Relaxed structures from a DFT study of P substituting for Al at the Σ3 (112)[1-10] symmetric tilt grain boundary in CsCl-type RuAl

They can include metastable forms and reference structures, such as a clean host or a free molecule. Learned potentials proposed many of the starting structures, and made any amorphous part.

A slab (87 Al, 1 P and 88 Ru atoms, net moment 6.8 μB), relaxed in r2SCAN with the first 24 atoms held:
176
Lattice="8.4373 5.1668 0 -8.4373 5.1668 0 0 0 38.54" pbc="T T F"
Al -1.054 2.571 17.3
Al 3.165 2.571 17.3
Al -1.054 7.738 17.3
Al 3.165 7.738 17.3
Ru -5.272 5.135 17.399
Ru -1.054 5.135 17.399
Ru 3.165 5.136 17.399
Ru 7.383 5.135 17.399
Al 1.055 0.956 18.665
Ru -3.163 3.521 18.657
Ru 1.055 3.522 18.657
Ru 5.274 3.521 18.657
Al -3.163 6.123 18.665
Al 1.055 6.123 18.665
Al 5.274 6.123 18.665
Ru 1.055 8.688 18.657
Ru -5.272 5.139 19.915
Ru -1.054 5.139 19.915
Ru 3.165 5.139 19.915
Ru 7.383 5.139 19.915
Al -1.054 2.576 20.02
Al 3.165 2.576 20.02
Al -1.054 7.743 20.02
Al 3.165 7.743 20.02
Al -3.165 2.477 6.499
Al 1.054 2.477 6.499
Ru -7.38 5.082 6.529
Ru -3.161 5.082 6.529
Ru 1.057 5.082 6.529
Ru 5.276 5.082 6.529
Al -3.165 7.644 6.499
Al 1.054 7.644 6.499
Ru -5.274 3.549 7.521
Ru -1.055 3.549 7.522
Ru 3.163 3.549 7.521
Ru -1.055 8.715 7.522
Al -1.052 0.948 7.648
Al -5.271 6.115 7.648
Al -1.052 6.115 7.648
Al 3.166 6.115 7.648
Ru 1.056 1.722 8.864
Al -3.163 4.295 8.901
Al 1.055 4.295 8.901
Al 5.274 4.295 8.901
Ru -3.162 6.889 8.864
Ru 1.056 6.889 8.864
Ru 5.275 6.889 8.864
Al 1.056 9.462 8.901
Al -1.053 2.616 10.022
Al 3.166 2.616 10.022
Al -1.053 7.782 10.022
Al 3.166 7.782 10.022
Ru -5.272 5.185 10.065
Ru -1.054 5.186 10.065
Ru 3.165 5.186 10.065
Ru 7.383 5.186 10.065
Al 1.056 0.852 11.297
Ru -3.163 3.433 11.286
Ru 1.055 3.433 11.286
Ru 5.274 3.433 11.286
Al -3.163 6.019 11.297
Al 1.056 6.019 11.297
Al 5.275 6.019 11.297
Ru 1.055 8.6 11.286
Ru -1.054 1.73 12.478
Al -5.273 4.315 12.492
Al -1.054 4.315 12.492
Al 3.164 4.315 12.493
Ru -5.272 6.896 12.478
Ru -1.054 6.896 12.478
Ru 3.165 6.896 12.478
Al -1.054 9.482 12.493
Al -3.163 2.566 13.734
Al 1.056 2.566 13.734
Ru -7.383 5.157 13.729
Ru -3.164 5.157 13.729
Ru 1.054 5.157 13.729
Ru 5.273 5.157 13.729
Al -3.163 7.733 13.734
Al 1.056 7.733 13.734
Al -1.056 0.875 14.909
Ru -5.273 3.45 14.921
Ru -1.054 3.45 14.921
Ru 3.165 3.45 14.921
Al -5.275 6.042 14.909
Al -1.056 6.042 14.909
Al 3.162 6.042 14.909
Ru -1.054 8.617 14.921
Al -3.164 4.267 16.141
Al 1.054 4.267 16.142
Al 5.273 4.267 16.141
Al 1.054 9.434 16.141
Ru 1.054 1.681 16.205
Ru -3.165 6.848 16.205
Ru 1.053 6.848 16.205
Ru 5.272 6.847 16.205
Ru 1.053 1.69 21.12
Ru -3.166 6.858 21.119
Ru 1.054 6.858 21.119
Ru 5.273 6.857 21.119
Al -3.165 4.278 21.179
Al 1.056 4.278 21.178
Al 5.273 4.278 21.178
Al 1.054 9.445 21.178
Al -1.056 0.876 22.407
Ru -5.274 3.457 22.395
Ru -1.054 3.453 22.389
Ru 3.166 3.457 22.396
Al -5.277 6.044 22.401
Al -1.056 6.04 22.394
Al 3.165 6.044 22.401
Ru -1.054 8.623 22.394
Al -3.163 2.583 23.592
Al 1.056 2.583 23.593
Ru -7.383 5.171 23.598
Ru -3.168 5.173 23.595
Ru 1.058 5.173 23.594
Ru 5.274 5.17 23.598
Al -3.162 7.751 23.594
Al 1.055 7.751 23.595
Ru -1.053 1.736 24.832
Al -5.27 4.317 24.826
Al -1.054 4.311 24.797
Al 3.161 4.318 24.826
Ru -5.272 6.9 24.824
Ru -1.053 6.888 24.813
Ru 3.166 6.901 24.824
Al -1.053 9.481 24.826
Al 1.056 0.866 26.036
Ru -3.151 3.451 26.046
Ru 1.045 3.452 26.046
Al -3.171 6.034 26.041
Al 1.066 6.035 26.041
Al 5.276 6.033 26.036
Ru 5.265 3.442 26.051
Ru 1.066 8.61 26.053
Al -1.053 7.805 27.177
Al -1.052 2.612 27.286
Al 3.158 2.589 27.254
Ru -5.28 5.172 27.258
Ru -1.053 5.176 27.262
Ru 3.174 5.172 27.258
Ru 7.384 5.186 27.257
Al 3.175 7.756 27.254
Ru 1.04 1.753 28.481
Al -3.211 4.311 28.501
Al 1.106 4.311 28.501
Al 5.276 4.336 28.514
Ru -3.114 6.877 28.525
Ru 1.008 6.878 28.525
Ru 5.292 6.919 28.482
Al 1.057 9.503 28.515
P -1.052 6.116 29.291
Al -1.053 0.885 29.619
Al -5.297 6.006 29.614
Al 3.192 6.005 29.614
Ru -5.276 3.429 29.694
Ru 3.17 3.429 29.694
Ru -1.054 3.636 29.748
Ru -1.053 8.566 29.653
Al -3.141 2.658 30.891
Al 1.036 2.658 30.891
Al -3.217 7.883 30.931
Al 1.112 7.883 30.932
Ru -7.411 5.259 31.052
Ru -3.237 5.287 31.15
Ru 5.304 5.258 31.053
Ru 1.131 5.284 31.151
Ru -1.052 6.442 31.466
Ru -1.052 1.522 31.981
Ru -5.277 6.692 31.982
Ru 3.174 6.694 31.981
Al -1.053 9.173 32.035
Al -5.328 4.082 32.111
Al 3.222 4.081 32.11
Al -1.053 3.983 32.237

A slab (88 Al and 88 Ru atoms, net moment 7.6 μB), relaxed in r2SCAN with the first 24 atoms held:
176
Lattice="8.4373 5.1668 0 -8.4373 5.1668 0 0 0 38.54" pbc="T T F"
Al -1.054 2.571 17.3
Al 3.165 2.571 17.3
Al -1.054 7.738 17.3
Al 3.165 7.738 17.3
Ru -5.272 5.135 17.399
Ru -1.054 5.135 17.399
Ru 3.165 5.136 17.399
Ru 7.383 5.135 17.399
Al 1.055 0.956 18.665
Ru -3.163 3.521 18.657
Ru 1.055 3.522 18.657
Ru 5.274 3.521 18.657
Al -3.163 6.123 18.665
Al 1.055 6.123 18.665
Al 5.274 6.123 18.665
Ru 1.055 8.688 18.657
Ru -5.272 5.139 19.915
Ru -1.054 5.139 19.915
Ru 3.165 5.139 19.915
Ru 7.383 5.139 19.915
Al -1.054 2.576 20.02
Al 3.165 2.576 20.02
Al -1.054 7.743 20.02
Al 3.165 7.743 20.02
Al -3.165 2.477 6.499
Al 1.054 2.477 6.499
Ru -7.38 5.082 6.529
Ru -3.161 5.082 6.529
Ru 1.057 5.082 6.529
Ru 5.276 5.082 6.529
Al -3.165 7.644 6.499
Al 1.054 7.644 6.499
Ru -5.274 3.548 7.521
Ru -1.055 3.548 7.521
Ru 3.163 3.548 7.521
Ru -1.055 8.715 7.521
Al -1.052 0.948 7.648
Al -5.271 6.115 7.648
Al -1.052 6.115 7.648
Al 3.166 6.115 7.648
Ru 1.056 1.722 8.864
Al -3.163 4.294 8.901
Al 1.055 4.294 8.901
Al 5.274 4.294 8.901
Ru -3.162 6.888 8.864
Ru 1.056 6.888 8.864
Ru 5.275 6.888 8.864
Al 1.056 9.461 8.901
Al -1.053 2.615 10.022
Al 3.166 2.615 10.022
Al -1.053 7.782 10.022
Al 3.166 7.782 10.022
Ru -5.272 5.185 10.065
Ru -1.054 5.185 10.065
Ru 3.165 5.185 10.065
Ru 7.383 5.185 10.065
Al 1.056 0.852 11.297
Ru -3.163 3.432 11.286
Ru 1.055 3.433 11.286
Ru 5.274 3.432 11.286
Al -3.163 6.019 11.297
Al 1.056 6.019 11.297
Al 5.275 6.019 11.297
Ru 1.055 8.599 11.286
Ru -1.053 1.729 12.478
Al -5.273 4.315 12.492
Al -1.054 4.315 12.492
Al 3.164 4.315 12.492
Ru -5.272 6.896 12.478
Ru -1.054 6.896 12.478
Ru 3.165 6.896 12.478
Al -1.054 9.482 12.492
Al -3.163 2.566 13.734
Al 1.056 2.566 13.734
Ru -7.383 5.157 13.729
Ru -3.164 5.157 13.729
Ru 1.055 5.157 13.729
Ru 5.273 5.157 13.729
Al -3.163 7.733 13.734
Al 1.056 7.733 13.734
Al -1.056 0.875 14.909
Ru -5.273 3.45 14.921
Ru 3.164 3.45 14.921
Ru -1.054 3.45 14.921
Al -5.275 6.041 14.909
Al -1.056 6.041 14.909
Al 3.162 6.041 14.908
Ru -1.054 8.617 14.921
Al -3.164 4.267 16.141
Al 1.054 4.267 16.141
Al 5.273 4.267 16.141
Al 1.055 9.434 16.141
Ru 1.054 1.681 16.205
Ru -3.165 6.847 16.205
Ru 1.054 6.847 16.205
Ru 5.272 6.847 16.205
Ru 1.054 1.69 21.119
Ru -3.165 6.857 21.119
Ru 1.054 6.857 21.119
Ru 5.273 6.856 21.119
Al -3.164 4.277 21.177
Al 1.054 4.277 21.177
Al 5.273 4.277 21.177
Al 1.054 9.444 21.177
Al -1.056 0.878 22.4
Ru -5.273 3.458 22.395
Ru -1.055 3.458 22.395
Ru 3.164 3.458 22.395
Al -5.275 6.044 22.4
Al -1.056 6.044 22.4
Al 3.162 6.044 22.4
Ru -1.055 8.625 22.396
Al -3.164 2.584 23.592
Al 1.055 2.584 23.591
Ru -7.384 5.172 23.594
Ru -3.164 5.172 23.594
Ru 1.054 5.172 23.594
Ru 5.273 5.172 23.594
Al -3.164 7.751 23.592
Al 1.055 7.751 23.592
Ru -1.054 1.736 24.824
Al -5.274 4.318 24.823
Al -1.055 4.319 24.824
Al 3.164 4.318 24.823
Ru -5.273 6.902 24.823
Ru -1.054 6.903 24.823
Ru 3.165 6.902 24.824
Al -1.054 9.486 24.827
Al 1.055 0.861 26.031
Ru -3.163 3.444 26.049
Ru 1.056 3.444 26.048
Ru 5.274 3.444 26.049
Al -3.163 6.028 26.03
Al 1.056 6.028 26.03
Al 5.275 6.027 26.031
Ru 1.056 8.61 26.049
Al -1.053 2.591 27.25
Al 3.164 2.588 27.25
Al -1.054 7.757 27.249
Al 3.166 7.755 27.25
Ru -5.273 5.166 27.254
Ru -1.054 5.169 27.255
Ru 3.165 5.166 27.253
Ru 7.384 5.169 27.261
Ru 1.054 1.742 28.466
Al -3.163 4.339 28.509
Al 1.057 4.338 28.509
Al 5.273 4.338 28.511
Ru -3.164 6.909 28.465
Ru 1.056 6.909 28.465
Ru 5.276 6.909 28.466
Al 1.058 9.504 28.512
Al -5.276 6.023 29.636
Al -1.054 6.029 29.642
Al 3.167 6.023 29.635
Al -1.054 0.867 29.655
Ru -5.268 3.45 29.676
Ru 3.161 3.45 29.675
Ru -1.054 3.461 29.67
Ru -1.054 8.62 29.674
Al -3.154 2.669 30.89
Al 1.048 2.669 30.889
Al -3.161 7.844 30.881
Al 1.054 7.843 30.881
Ru -7.379 5.27 31.007
Ru -3.171 5.276 31.017
Ru 1.061 5.276 31.015
Ru 5.267 5.27 31.006
Ru -1.052 1.664 32.026
Al -5.281 4.198 32.039
Al -1.054 4.218 32.033
Al 3.169 4.198 32.039
Ru -5.261 6.806 32.007
Ru -1.055 6.825 32.011
Ru 3.155 6.806 32.007
Al -1.057 9.395 32.03
